Relaxed structures from a DFT study of a regular O atom near the interface of amorphous HfO2 on amorphous In2O3

They can include metastable forms and reference structures, such as a clean host or a free molecule. Learned potentials proposed many of the starting structures, and made any amorphous part.

A reaction's end (HHf40In52O158, charge +1), relaxed in r2SCAN:
251
Lattice="11 0 0 0 11 0 0 0 26.2338" pbc="T T T"
O 10.864 9.482 0.012
O 9.517 7.109 0.222
Hf 7.703 8.139 0.204
O 5.851 9.47 0.229
Hf 5.559 5.489 0.331
O 0.012 4.584 0.402
O 3.883 6.473 0.535
In 9.848 0.248 0.627
O 1.068 0.815 0.579
In 1.811 5.714 0.581
O 7.737 0.872 0.757
O 2.726 3.676 1.008
O 2.808 9.657 1.132
In 5.735 0.339 1.387
In 0.765 2.924 1.435
In 4.354 8.296 1.458
O 3.786 1.259 1.6
O 6.479 7.196 1.634
O 8.663 9.302 1.662
O 9.905 1.996 1.892
In 10.713 8.324 1.914
In 7.927 2.874 2.059
O 5.574 4.609 2.105
O 1.494 7.241 2.091
In 2.123 0.143 2.463
O 6.098 2.014 2.638
In 4.186 3.065 2.705
O 1.006 4.744 2.905
O 8.258 4.753 2.979
O 0.192 10.181 3.065
O 5.616 10.134 3.194
O 1.369 1.946 3.296
In 7.488 9.168 3.338
O 4.255 7.475 3.419
In 6.494 5.929 3.458
In 10.145 5.329 3.624
In 2.352 6.429 3.797
O 10.027 7.454 3.754
In 10.28 1.425 3.92
O 8.241 2.009 4.096
O 3.497 4.498 4.182
O 7.156 7.565 4.505
O 2.67 10.546 4.504
In 6.331 0.941 4.57
O 4.346 1.982 4.651
In 1.571 3.595 4.671
O 10.425 3.412 4.775
In 4.22 9.027 4.866
O 7.889 10.436 4.927
In 0.78 9.575 5.038
O 2.228 8.035 5.288
O 6.415 4.984 5.414
In 8.295 3.562 5.548
O 1.269 5.579 5.569
O 10.702 0.459 5.694
O 9.218 5.477 5.67
In 8.951 7.507 5.661
In 4.793 3.696 5.822
In 3.196 0.852 6.138
O 6.685 2.36 6.234
O 5.088 10.659 6.157
O 1.83 2.541 6.446
O 10.355 8.886 6.475
O 4.605 7.888 6.652
In 8.979 10.541 6.664
In 10.756 4.931 7.01
In 2.618 6.718 7
In 6.014 6.316 7.149
O 4.172 5.175 7.24
O 7.569 7.877 7.187
O 9.629 3.096 7.432
In 0.321 1.575 7.532
O 4.205 2.313 7.472
O 1.873 10.877 7.61
In 5.997 1.348 7.896
In 5.715 9.308 7.881
O 1.561 5.01 8.139
O 7.395 10.742 8.082
O 10.07 6.453 8.292
O 10.11 0.098 8.397
In 2.961 3.596 8.54
O 7.279 5.126 8.591
O 1.688 7.69 8.58
In 0.372 9.273 8.572
O 4.701 10.928 9.021
In 8.262 7.155 9.084
O 5.943 7.622 9.117
In 8.697 3.484 9.343
O 1.498 2.15 9.363
In 2.657 0.331 9.602
O 6.625 2.358 9.622
In 0.687 6.067 9.702
O 9.562 8.848 9.689
O 10.442 4.365 9.996
In 8.617 10.792 9.994
O 4.039 4.169 10.184
In 6.03 4.464 10.174
O 1.336 9.976 10.444
O 9.332 1.793 10.635
In 5.574 0.797 10.881
O 6.676 9.99 10.86
In 0.353 2.874 11.084
O 7.923 7.293 11.184
In 5.682 7.988 11.168
O 3.594 1.11 11.345
O 7.832 4.251 11.296
O 3.574 7.421 11.253
O 0.467 7.14 11.45
O 1.673 4.704 11.55
O 5.734 5.879 11.735
In 9.693 8.263 11.798
In 3.652 5.408 11.948
In 1.999 8.594 11.85
O 9.035 10.279 12.063
In 8.28 2.577 12.423
O 6.725 1.187 12.52
O 0.961 1.589 12.745
In 7.676 5.848 12.733
O 10.233 3.67 12.878
In 0.227 5.5 12.943
In 3.036 2.24 13.023
O 4.449 3.699 13.119
O 5.831 8.664 13.196
In 7.195 10.247 13.217
In 10.501 0.008 13.303
O 0.204 9.053 13.286
O 9.508 6.791 13.404
O 3.117 9.069 13.55
O 9.266 1.567 14.018
O 7.209 3.518 14.162
O 1.601 3.932 14.249
O 3.98 6.084 14.165
O 3.64 1.026 14.6
Hf 0.124 2.661 14.611
O 6.717 6.05 14.568
O 0.786 6.443 14.739
Hf 4.527 8.097 14.706
O 8.722 9.281 14.693
Hf 5.397 4.343 14.787
In 2.238 10.441 14.802
O 0.498 0.555 15.144
Hf 10.438 8.034 15.098
O 6.884 0.365 15.152
Hf 2.432 5.511 15.522
Hf 7.935 2.226 15.599
O 9.694 3.662 15.642
O 1.19 8.841 15.711
O 3.594 3.862 15.947
O 6.16 8.45 15.861
O 3.845 9.77 16.08
Hf 4.916 0.646 16.178
O 5.896 2.623 16.246
O 9.248 6.57 16.26
O 3.352 7.186 16.334
Hf 7.157 6.862 16.422
Hf 8.068 10.089 16.481
O 9.125 0.852 16.589
O 0.883 2.446 16.645
O 5.7 5.388 16.694
O 10.062 9.438 16.907
Hf 9.407 4.774 17.269
Hf 2.284 8.538 17.346
Hf 0.065 0.749 17.391
O 1.762 5.086 17.39
O 8.045 3.265 17.45
O 6.223 10.743 17.481
O 3.655 1.182 17.635
Hf 2.576 3.132 17.649
O 7.839 8.391 17.773
O 1.542 10.423 17.876
Hf 6.241 4.005 17.967
O 7.666 5.647 18.213
O 0.692 7.509 18.155
O 4.402 3.459 18.572
O 10.606 4.514 18.796
Hf 9.921 8.64 18.785
O 8.466 10.403 18.82
O 10.07 1.589 19.019
O 1.501 1.66 19.03
Hf 6.55 9.728 19.128
O 3.213 8.996 19.188
Hf 2.925 0.098 19.332
Hf 1.225 5.84 19.382
O 5.852 7.889 19.426
O 2.096 3.907 19.638
O 3.257 6.115 19.693
O 9.127 7.175 19.89
O 6.17 4.53 20.027
O 4.955 10.832 19.97
Hf 0.176 2.973 20.128
Hf 7.195 6.435 20.17
O 10.526 9.9 20.221
Hf 8.959 0.606 20.416
H 2.519 2.127 20.452
Hf 4.129 3.969 20.495
Hf 4.058 7.644 20.546
O 7.233 1.8 20.572
O 0.589 7.408 20.692
O 3.41 1.928 20.8
O 7.204 10.247 21.057
O 0.272 4.922 21.204
O 1.976 10.752 21.204
O 9.559 2.514 21.334
O 8.418 5.156 21.298
O 5.499 6.584 21.505
Hf 5.755 0.752 21.621
Hf 0.876 9.109 21.729
Hf 7.444 3.498 21.804
Hf 9.916 6.533 21.842
O 1.045 2.475 22.006
O 5.337 2.862 22
O 7.803 7.614 21.956
O 3.142 4.75 22.05
O 2.83 8.063 22.068
O 9.336 0.119 22.357
O 10.032 8.529 22.628
O 4.26 0.018 22.729
Hf 2.442 1.071 22.871
Hf 8.072 9.536 22.88
Hf 1.283 4.443 23.065
O 6.437 4.731 23.205
Hf 10.204 1.794 23.289
O 0.619 6.448 23.266
Hf 6.54 6.76 23.371
O 6.787 0.288 23.483
O 8.153 2.708 23.468
Hf 4.421 4.389 23.649
O 6.164 8.8 23.615
O 0.781 0.599 23.833
O 2.971 2.818 23.849
O 1.178 9.039 23.81
O 9.149 6.299 23.861
O 10.686 3.673 24.014
O 4.592 6.412 23.99
Hf 2.65 7.301 24.025
Hf 5.032 10.282 24.526
O 2.49 5.229 24.55
Hf 10.485 7.878 24.678
O 8.588 9.01 24.793
O 3.127 0.403 24.884
O 3.55 8.9 24.908
O 9.347 1.124 25.024
Hf 7.437 1.802 25.136
In 9.395 4.833 25.381
O 6.904 6.531 25.421
O 4.98 3.864 25.527
O 5.497 1.112 25.562
O 1.306 7.419 25.62
Hf 1.795 10.043 25.596
In 3.537 2.218 25.901
O 7.853 3.598 26.179

A reaction's end (HHf40In52O158, charge +1), relaxed in r2SCAN:
251
Lattice="11 0 0 0 11 0 0 0 26.2338" pbc="T T T"
O 10.878 9.456 0.027
Hf 7.733 8.114 0.212
O 0.048 4.532 0.324
Hf 5.606 5.44 0.335
O 9.542 7.116 0.252
O 5.878 9.455 0.254
O 3.924 6.42 0.542
O 1.076 0.763 0.59
In 1.834 5.688 0.561
In 9.832 0.198 0.683
O 7.708 0.874 0.779
O 2.728 3.654 1.002
O 2.855 9.607 1.191
In 5.718 0.315 1.421
In 0.763 2.905 1.441
In 4.41 8.24 1.474
O 3.771 1.241 1.612
O 6.505 7.174 1.648
O 8.675 9.321 1.67
O 9.902 1.974 1.896
In 10.717 8.281 1.925
In 7.915 2.862 2.073
O 5.597 4.574 2.115
O 1.502 7.196 2.082
In 2.126 0.123 2.487
O 6.087 1.99 2.664
In 4.183 3.047 2.711
O 0.98 4.704 2.883
O 8.256 4.734 3.009
O 0.203 10.144 3.063
O 5.612 10.097 3.213
O 1.361 1.925 3.304
In 7.502 9.156 3.35
O 4.281 7.429 3.438
In 6.487 5.919 3.475
In 10.145 5.314 3.65
In 2.358 6.404 3.796
O 10.03 7.438 3.767
In 10.273 1.42 3.932
O 8.236 1.995 4.102
O 3.485 4.484 4.175
O 7.171 7.554 4.514
O 2.673 10.528 4.518
In 6.325 0.926 4.59
O 4.331 1.973 4.66
In 1.562 3.58 4.673
O 10.419 3.397 4.785
In 4.228 9.01 4.867
O 7.892 10.43 4.933
In 0.781 9.557 5.044
O 2.233 8.015 5.277
O 6.406 4.978 5.424
In 8.286 3.554 5.55
O 1.248 5.565 5.554
O 10.705 0.442 5.693
O 9.214 5.463 5.689
In 8.956 7.492 5.684
In 4.785 3.687 5.827
In 3.193 0.841 6.149
O 6.675 2.357 6.236
O 5.091 10.655 6.161
O 1.825 2.533 6.45
O 10.358 8.876 6.481
O 4.604 7.886 6.657
In 8.98 10.53 6.67
In 10.748 4.917 7.034
In 2.611 6.712 6.997
O 4.164 5.171 7.234
In 6.008 6.312 7.157
O 7.566 7.877 7.197
O 9.614 3.077 7.423
In 0.318 1.566 7.535
O 4.199 2.308 7.478
O 1.871 10.869 7.612
In 5.991 1.342 7.898
In 5.717 9.302 7.89
O 1.565 5.016 8.13
O 7.394 10.742 8.082
O 10.076 6.468 8.29
O 10.111 0.09 8.398
In 2.957 3.594 8.543
O 7.274 5.124 8.586
O 1.694 7.69 8.581
In 0.367 9.262 8.583
O 4.697 10.921 9.019
In 8.261 7.149 9.093
O 5.935 7.613 9.123
In 8.683 3.471 9.332
O 1.499 2.147 9.361
In 2.653 0.326 9.602
O 6.619 2.36 9.62
In 0.696 6.066 9.709
O 9.554 8.848 9.693
O 10.447 4.349 9.934
In 8.614 10.791 9.995
O 4.035 4.176 10.182
In 6.027 4.471 10.178
O 1.329 9.978 10.448
O 9.327 1.792 10.628
In 5.574 0.79 10.877
O 6.678 9.989 10.852
In 0.348 2.889 11.072
O 7.917 7.291 11.188
In 5.682 7.987 11.175
O 3.595 1.106 11.339
O 7.837 4.26 11.279
O 3.57 7.433 11.261
O 0.457 7.156 11.447
O 1.657 4.735 11.515
O 5.731 5.879 11.743
In 9.683 8.269 11.807
In 3.643 5.418 11.944
In 1.993 8.603 11.862
O 9.032 10.287 12.063
In 8.274 2.584 12.408
O 6.72 1.193 12.513
O 0.966 1.612 12.737
In 7.679 5.843 12.742
O 10.226 3.689 12.847
In 0.226 5.517 12.946
In 3.046 2.236 13.015
O 4.433 3.716 13.113
O 5.827 8.68 13.195
In 7.194 10.258 13.221
In 10.501 0.023 13.296
O 0.203 9.069 13.289
O 9.503 6.801 13.406
O 3.115 9.095 13.553
O 9.266 1.587 14.001
O 7.201 3.546 14.136
O 1.578 3.983 14.227
O 3.982 6.109 14.161
O 3.644 1.043 14.603
Hf 0.121 2.686 14.591
O 6.717 6.072 14.572
O 0.787 6.486 14.728
Hf 4.521 8.119 14.709
O 8.728 9.307 14.69
Hf 5.386 4.371 14.781
In 2.239 10.463 14.814
O 6.881 0.387 15.143
O 0.495 0.576 15.132
Hf 10.446 8.066 15.106
Hf 2.425 5.549 15.515
Hf 7.926 2.25 15.577
O 9.682 3.693 15.607
O 1.194 8.872 15.725
O 3.583 3.894 15.923
O 6.154 8.476 15.859
O 3.849 9.796 16.089
Hf 4.922 0.66 16.187
O 5.893 2.652 16.231
O 9.24 6.599 16.254
O 3.343 7.22 16.331
Hf 7.147 6.891 16.425
Hf 8.077 10.12 16.476
O 9.119 0.883 16.57
O 0.874 2.481 16.608
O 5.692 5.414 16.689
O 10.067 9.476 16.916
Hf 9.396 4.799 17.234
Hf 0.067 0.772 17.371
O 8.04 3.292 17.424
O 1.737 5.108 17.366
Hf 2.292 8.579 17.371
O 6.248 10.767 17.481
O 3.655 1.219 17.628
Hf 2.57 3.157 17.625
O 7.855 8.418 17.756
O 1.536 10.457 17.88
Hf 6.244 4.034 17.959
O 0.68 7.541 18.145
O 7.654 5.666 18.22
O 4.404 3.495 18.531
O 10.59 4.53 18.761
Hf 9.927 8.663 18.795
O 8.481 10.414 18.838
O 10.022 1.609 18.989
O 1.461 1.693 18.965
Hf 6.572 9.718 19.12
O 3.199 9.064 19.205
Hf 2.92 0.192 19.362
Hf 1.23 5.868 19.356
O 5.86 7.874 19.389
O 2.118 3.923 19.604
O 3.195 6.239 19.62
O 9.092 7.21 19.897
O 4.972 10.8 19.909
Hf 0.162 2.989 20.02
O 6.165 4.487 20.055
Hf 7.176 6.422 20.188
O 10.526 9.929 20.248
Hf 8.982 0.593 20.44
Hf 4.143 3.784 20.488
Hf 4.053 7.687 20.514
O 7.268 1.814 20.659
O 0.552 7.434 20.673
O 3.641 1.796 20.771
O 7.175 10.253 21.07
H 2.17 2.47 21.219
O 0.281 4.935 21.174
O 1.977 10.762 21.231
O 8.442 5.133 21.284
O 9.734 2.422 21.384
Hf 5.65 0.797 21.541
O 5.503 6.628 21.498
Hf 0.877 9.113 21.742
O 1.358 2.531 21.79
Hf 9.917 6.546 21.823
Hf 7.439 3.516 21.864
O 3.195 4.712 22
O 7.818 7.589 21.99
O 5.379 2.884 22.119
O 2.826 8.076 22.059
O 9.309 0.086 22.394
O 10.04 8.523 22.646
O 4.306 10.912 22.746
Hf 2.526 0.972 22.91
Hf 8.043 9.539 22.89
Hf 1.324 4.502 23.012
O 6.471 4.763 23.231
O 0.678 6.474 23.228
Hf 10.138 1.72 23.37
Hf 6.502 6.784 23.373
O 8.182 2.744 23.529
O 6.796 0.3 23.558
Hf 4.445 4.364 23.632
O 6.169 8.804 23.64
O 0.782 0.671 23.739
O 3.035 2.759 23.833
O 1.198 9.071 23.829
O 10.794 3.599 23.915
O 9.241 6.26 23.881
O 4.579 6.407 23.959
Hf 2.672 7.308 24.006
O 2.511 5.215 24.517
Hf 5.061 10.264 24.565
Hf 10.497 7.872 24.683
O 8.6 8.984 24.799
O 3.111 0.342 24.895
O 3.584 8.859 24.947
O 9.312 1.074 25.076
Hf 7.393 1.766 25.155
In 9.419 4.74 25.32
O 6.907 6.534 25.417
O 4.998 3.842 25.516
O 5.459 1.102 25.605
O 1.338 7.42 25.619
Hf 1.833 9.955 25.684
In 3.526 2.195 25.899
O 7.848 3.599 26.192

A reaction's end (HHf40In52O158, charge +1), relaxed in r2SCAN:
251
Lattice="11 0 0 0 11 0 0 0 26.2338" pbc="T T T"
O 10.834 9.442 0.011
O 9.53 7.113 0.298
Hf 7.708 8.046 0.263
O 5.771 9.33 0.316
O 10.955 4.514 0.434
Hf 5.701 5.356 0.361
In 1.833 5.579 0.544
O 3.971 6.295 0.461
O 1.005 0.799 0.563
In 9.767 0.175 0.662
O 7.679 0.85 0.721
O 2.705 3.597 0.996
O 2.699 9.686 1.093
In 4.045 8.162 1.327
In 5.708 0.244 1.423
In 0.725 2.844 1.405
O 3.77 1.209 1.612
O 6.665 6.912 1.587
O 8.628 9.335 1.652
O 9.857 1.932 1.911
In 10.8 8.261 1.878
O 1.685 7.235 2.006
In 7.885 2.825 2.078
O 5.587 4.501 2.149
In 2.091 0.132 2.466
O 6.086 1.925 2.658
In 4.182 3 2.727
O 1.02 4.764 2.885
O 8.225 4.641 3.14
O 0.207 10.117 3.052
O 1.344 1.937 3.284
O 4.319 7.45 3.333
O 5.644 10.147 3.301
In 7.528 9.199 3.367
In 6.457 5.912 3.477
In 10.141 5.304 3.603
O 10.105 7.423 3.715
In 2.386 6.39 3.78
In 10.265 1.419 3.945
O 8.23 1.958 4.124
O 3.5 4.483 4.178
O 7.217 7.552 4.466
O 2.687 10.54 4.503
In 6.331 0.925 4.613
O 4.338 1.984 4.676
In 1.566 3.591 4.658
O 10.427 3.407 4.762
In 4.262 9.025 4.802
In 0.805 9.553 5.027
O 7.915 10.416 4.979
O 2.272 8.013 5.23
O 6.39 5.021 5.438
In 8.27 3.602 5.476
O 1.284 5.572 5.567
O 10.736 0.443 5.694
O 9.241 5.487 5.668
In 8.982 7.51 5.651
In 4.785 3.706 5.84
In 3.199 0.849 6.152
O 6.677 2.406 6.237
O 5.101 10.69 6.183
O 1.837 2.542 6.431
O 10.389 8.875 6.468
O 4.63 7.912 6.605
In 9.014 10.533 6.69
In 10.764 4.937 7.011
In 2.626 6.727 6.978
In 6.018 6.345 7.161
O 7.591 7.897 7.175
O 4.175 5.199 7.256
O 9.648 3.112 7.438
In 0.331 1.601 7.532
O 4.202 2.331 7.492
O 1.888 10.894 7.63
In 6.008 1.38 7.902
In 5.721 9.342 7.859
O 1.565 5.024 8.142
O 7.412 10.774 8.093
O 10.083 6.472 8.286
O 10.135 0.12 8.404
In 2.975 3.627 8.56
O 7.287 5.161 8.606
O 1.71 7.71 8.559
In 0.406 9.301 8.582
O 4.715 10.96 9.037
In 8.278 7.186 9.075
O 5.937 7.665 9.101
In 8.707 3.522 9.339
O 1.508 2.181 9.369
In 2.673 0.368 9.616
O 6.635 2.393 9.63
In 0.7 6.099 9.696
O 9.574 8.881 9.673
O 10.439 4.411 10.017
In 8.629 10.834 9.989
O 4.049 4.195 10.207
In 6.039 4.496 10.187
O 1.353 10.008 10.448
O 9.337 1.839 10.638
In 5.584 0.835 10.888
O 6.68 10.025 10.879
In 0.362 2.913 11.083
O 7.921 7.34 11.171
In 5.677 8.036 11.156
O 7.832 4.294 11.318
O 3.571 7.471 11.271
O 3.605 1.146 11.367
O 0.466 7.185 11.438
O 1.679 4.758 11.542
O 5.734 5.932 11.727
In 9.692 8.31 11.783
In 1.995 8.638 11.875
In 3.658 5.455 11.957
O 9.045 10.332 12.045
In 8.28 2.618 12.431
O 6.725 1.224 12.538
O 0.977 1.636 12.742
In 7.66 5.911 12.735
O 10.245 3.715 12.885
In 0.222 5.556 12.925
In 3.057 2.29 13.037
O 4.462 3.756 13.136
O 5.836 8.689 13.2
In 7.199 10.278 13.205
In 10.501 0.054 13.304
O 0.192 9.097 13.265
O 9.494 6.837 13.393
O 3.13 9.148 13.56
O 9.264 1.606 14.017
O 7.197 3.533 14.195
O 1.631 3.983 14.232
O 3.989 6.144 14.172
Hf 0.144 2.724 14.595
O 6.707 6.077 14.584
O 8.698 9.341 14.648
O 3.653 1.11 14.654
O 0.778 6.491 14.731
Hf 4.529 8.15 14.709
Hf 5.401 4.379 14.818
In 2.249 10.531 14.801
O 0.503 0.642 15.135
Hf 10.409 8.075 15.086
O 6.865 0.398 15.189
Hf 2.431 5.559 15.505
Hf 7.943 2.247 15.609
O 9.696 3.676 15.641
O 1.159 8.935 15.659
O 6.166 8.483 15.874
O 3.615 3.93 15.976
O 3.829 9.838 16.11
Hf 4.931 0.682 16.231
O 9.214 6.574 16.246
O 5.908 2.649 16.307
O 3.323 7.26 16.321
Hf 7.146 6.873 16.446
Hf 8.063 10.103 16.468
O 9.141 0.853 16.579
O 0.927 2.552 16.65
O 5.729 5.389 16.736
O 9.999 9.348 16.841
Hf 9.413 4.786 17.271
Hf 2.224 8.615 17.291
Hf 0.072 0.891 17.368
O 1.754 5.172 17.369
O 8.089 3.249 17.476
O 6.221 10.768 17.554
Hf 2.623 3.243 17.723
O 3.756 1.274 17.752
O 7.83 8.409 17.789
O 1.49 10.56 17.829
Hf 6.282 3.99 18.007
O 0.623 7.573 18.094
O 7.685 5.639 18.233
O 4.392 3.723 18.675
O 10.606 4.54 18.801
Hf 9.887 8.657 18.774
O 8.532 10.429 18.789
O 10.142 1.603 19.068
O 1.605 1.819 19.059
O 2.99 9.11 19.133
Hf 6.637 9.684 19.132
Hf 1.136 5.937 19.322
Hf 2.883 0.192 19.358
O 5.896 7.86 19.395
O 2.151 4.144 19.638
O 3.138 6.587 19.619
O 9.101 7.199 19.908
O 6.239 4.511 20.081
Hf 0.269 2.991 20.181
Hf 7.219 6.388 20.212
O 4.875 10.323 20.172
Hf 4.117 4.979 20.277
O 10.498 9.889 20.253
Hf 9.009 0.574 20.446
Hf 4.112 8.206 20.548
O 7.215 1.732 20.609
O 0.528 7.406 20.675
H 3.605 2.465 20.784
O 3.776 1.526 20.899
O 7.284 10.205 21.057
O 0.284 4.876 21.228
O 1.917 10.727 21.21
O 8.495 5.073 21.264
O 5.22 6.531 21.295
O 9.609 2.445 21.384
Hf 5.737 0.685 21.718
Hf 0.82 9.082 21.746
Hf 7.491 3.414 21.846
Hf 9.94 6.441 21.86
O 1.143 2.412 21.981
O 3.269 4.485 21.962
O 7.694 7.494 21.988
O 2.811 8.137 22.061
O 9.362 0.055 22.403
O 5.602 2.562 22.552
O 9.978 8.436 22.635
O 4.259 10.83 22.796
Hf 2.499 0.98 22.852
Hf 8.068 9.471 22.887
Hf 1.367 4.349 23.039
O 6.443 4.804 23.019
O 0.744 6.405 23.16
Hf 10.241 1.716 23.329
Hf 6.329 6.785 23.372
O 6.844 0.225 23.549
O 6.063 8.812 23.512
O 8.282 2.823 23.584
Hf 4.518 4.193 23.584
O 3.003 2.725 23.837
O 4.464 6.321 23.823
O 1.111 8.974 23.837
O 0.822 0.525 23.854
O 9.328 6.17 23.911
O 10.84 3.558 24.044
Hf 2.578 7.223 23.996
O 2.495 5.124 24.528
Hf 4.979 10.189 24.607
Hf 10.453 7.794 24.711
O 8.528 8.899 24.789
O 3.133 0.36 24.893
O 9.327 1.082 25.042
O 3.476 8.816 24.972
Hf 7.385 1.734 25.098
In 9.408 4.607 25.302
O 6.846 6.534 25.317
O 5.053 3.775 25.488
Hf 1.707 10.085 25.54
O 5.469 1.014 25.597
O 1.244 7.255 25.613
In 3.563 2.174 25.901
O 7.77 3.609 26.228

A reaction's end (HHf40In52O158, charge +1), relaxed in r2SCAN:
251
Lattice="11 0 0 0 11 0 0 0 26.2338" pbc="T T T"
O 10.873 9.489 0.016
Hf 7.723 8.135 0.234
O 9.523 7.137 0.259
O 5.836 9.476 0.25
O 0.01 4.572 0.396
Hf 5.578 5.518 0.384
O 3.877 6.472 0.548
In 9.844 0.243 0.643
O 1.061 0.832 0.579
In 1.793 5.72 0.632
O 7.746 0.859 0.737
O 2.732 3.688 0.976
O 2.791 9.691 1.125
In 5.746 0.348 1.394
In 0.775 2.915 1.413
In 4.316 8.314 1.448
O 3.796 1.28 1.591
O 6.493 7.196 1.651
O 8.665 9.329 1.681
O 9.908 1.998 1.894
In 10.721 8.347 1.926
In 7.94 2.892 2.059
O 5.586 4.613 2.14
O 1.515 7.286 2.099
In 2.133 0.163 2.468
O 6.115 2.023 2.631
In 4.193 3.07 2.713
O 1.031 4.779 2.881
O 8.281 4.777 2.961
O 0.197 10.207 3.073
O 5.626 10.164 3.215
O 1.384 1.972 3.284
O 4.252 7.513 3.413
In 7.49 9.187 3.356
In 6.53 5.934 3.478
In 10.163 5.344 3.623
In 2.362 6.457 3.809
O 10.042 7.468 3.763
In 10.289 1.439 3.92
O 8.25 2.034 4.1
O 3.505 4.514 4.182
O 7.171 7.579 4.518
O 2.677 10.568 4.505
In 6.343 0.96 4.574
O 4.357 1.997 4.65
In 1.582 3.616 4.665
O 10.442 3.43 4.755
In 4.229 9.051 4.871
O 7.902 10.46 4.934
In 0.789 9.598 5.049
O 2.236 8.058 5.299
O 6.432 4.994 5.425
In 8.31 3.568 5.565
O 1.272 5.596 5.563
O 10.707 0.476 5.695
O 9.232 5.484 5.67
In 8.968 7.514 5.675
In 4.803 3.712 5.825
In 3.203 0.869 6.143
O 6.692 2.371 6.239
O 5.094 10.677 6.165
O 1.833 2.555 6.44
O 10.364 8.901 6.48
O 4.616 7.903 6.649
In 8.985 10.553 6.672
In 10.765 4.942 7.019
In 2.628 6.734 7.006
O 4.18 5.19 7.239
In 6.021 6.33 7.158
O 7.581 7.885 7.195
O 9.631 3.104 7.421
In 0.33 1.582 7.533
O 4.211 2.329 7.469
O 1.878 10.887 7.605
In 5.997 1.355 7.896
In 5.718 9.318 7.89
O 1.573 5.023 8.132
O 7.398 10.751 8.085
O 10.084 6.471 8.291
O 10.117 0.106 8.4
In 2.965 3.603 8.541
O 7.286 5.132 8.593
O 1.698 7.699 8.587
In 0.37 9.272 8.58
O 4.699 10.939 9.02
In 8.27 7.159 9.091
O 5.939 7.624 9.114
In 8.693 3.484 9.341
O 1.503 2.157 9.359
In 2.654 0.334 9.606
O 6.624 2.366 9.622
In 0.702 6.066 9.709
O 9.559 8.855 9.691
O 10.449 4.358 9.964
In 8.616 10.798 9.995
O 4.041 4.175 10.183
In 6.032 4.471 10.178
O 1.334 9.979 10.446
O 9.327 1.799 10.63
In 5.57 0.801 10.881
O 6.669 9.992 10.855
In 0.351 2.879 11.079
O 7.918 7.297 11.185
In 5.673 7.99 11.166
O 3.59 1.11 11.35
O 7.833 4.258 11.299
O 3.565 7.423 11.253
O 0.456 7.146 11.447
O 1.662 4.724 11.525
O 5.73 5.885 11.734
In 9.686 8.266 11.806
In 3.649 5.407 11.95
In 1.993 8.596 11.858
O 9.032 10.285 12.057
In 8.274 2.579 12.422
O 6.721 1.186 12.518
O 0.959 1.593 12.736
In 7.665 5.857 12.742
O 10.223 3.676 12.864
In 0.219 5.505 12.937
In 3.038 2.235 13.037
O 4.45 3.696 13.111
O 5.835 8.657 13.194
In 7.192 10.245 13.21
In 10.498 -0.001 13.306
O 0.201 9.046 13.284
O 9.498 6.788 13.407
O 3.123 9.08 13.546
O 9.264 1.566 14.011
O 7.201 3.5 14.167
O 1.591 3.941 14.219
O 3.972 6.084 14.153
O 3.651 1.024 14.615
Hf 0.115 2.664 14.591
O 6.702 6.034 14.578
O 0.775 6.439 14.739
Hf 4.524 8.09 14.702
O 8.735 9.288 14.67
Hf 5.395 4.325 14.794
In 2.243 10.444 14.809
O 0.499 0.557 15.129
Hf 10.434 8.028 15.112
O 6.889 0.355 15.151
Hf 2.428 5.515 15.505
Hf 7.933 2.216 15.603
O 9.679 3.648 15.645
O 1.192 8.842 15.696
O 3.583 3.853 15.911
O 6.157 8.425 15.856
O 3.85 9.761 16.085
Hf 4.935 0.619 16.189
O 5.9 2.607 16.264
O 9.216 6.534 16.271
O 3.344 7.185 16.324
Hf 7.133 6.836 16.446
Hf 8.093 10.079 16.464
O 9.136 0.84 16.583
O 0.884 2.457 16.599
O 5.703 5.346 16.705
O 10.058 9.388 16.896
Hf 9.39 4.744 17.282
Hf 2.276 8.543 17.342
Hf 0.081 0.768 17.378
O 1.753 5.069 17.367
O 8.042 3.23 17.47
O 6.253 10.708 17.489
Hf 2.567 3.131 17.61
O 3.694 1.18 17.65
O 7.854 8.374 17.739
O 1.533 10.444 17.838
Hf 6.246 3.982 18.002
O 0.664 7.49 18.101
O 7.632 5.603 18.272
O 4.379 3.514 18.519
O 10.618 4.458 18.777
Hf 9.941 8.621 18.802
O 8.502 10.376 18.808
O 10.082 1.574 19.034
O 1.501 1.676 18.959
Hf 6.609 9.605 19.075
O 3.099 9.034 19.194
Hf 2.923 0.151 19.343
Hf 1.213 5.851 19.337
O 5.829 7.774 19.303
O 2.13 3.898 19.626
O 3.148 6.267 19.617
O 9.021 7.221 19.894
O 4.955 10.555 19.931
Hf 0.244 2.939 20.117
O 6.117 4.396 20.15
Hf 7.125 6.384 20.228
O 10.523 9.924 20.234
Hf 8.972 0.581 20.408
Hf 4.044 3.665 20.474
Hf 4.031 7.71 20.492
O 7.197 1.775 20.62
O 0.479 7.447 20.615
O 3.77 1.695 20.715
O 7.229 10.181 21.031
O 0.291 4.938 21.159
O 1.948 10.771 21.222
O 9.581 2.508 21.34
O 8.457 5.119 21.272
Hf 5.696 0.61 21.486
O 5.49 6.718 21.516
Hf 0.86 9.106 21.72
Hf 7.512 3.474 21.821
Hf 9.887 6.564 21.817
O 1.123 2.493 21.996
O 3.214 4.69 21.984
O 7.831 7.577 22.001
O 2.779 8.078 22.038
O 5.411 2.68 22.295
O 9.348 0.136 22.365
O 10.025 8.546 22.638
O 4.28 10.966 22.745
Hf 2.464 1.048 22.829
Hf 8.079 9.566 22.897
H 4.796 2.37 23.002
Hf 1.289 4.506 22.97
O 6.407 4.802 23.11
O 0.64 6.49 23.183
Hf 10.242 1.804 23.293
Hf 6.529 6.821 23.392
O 6.826 0.292 23.502
O 8.228 2.801 23.528
O 6.169 8.842 23.613
Hf 4.403 4.555 23.669
O 0.822 0.627 23.847
O 3.224 2.757 23.772
O 1.163 9.057 23.827
O 9.202 6.285 23.886
O 10.773 3.683 23.987
O 4.571 6.538 23.992
Hf 2.617 7.357 24.015
O 2.506 5.239 24.46
Hf 5.046 10.298 24.55
Hf 10.475 7.877 24.691
O 8.581 9 24.805
O 3.147 0.435 24.887
O 3.526 8.936 24.922
O 9.387 1.119 25.018
Hf 7.466 1.774 25.119
In 9.412 4.774 25.345
O 6.9 6.545 25.427
O 5.004 3.945 25.515
O 5.514 1.142 25.563
O 1.273 7.351 25.604
Hf 1.787 10.112 25.584
In 3.6 2.256 25.883
O 7.869 3.582 26.188
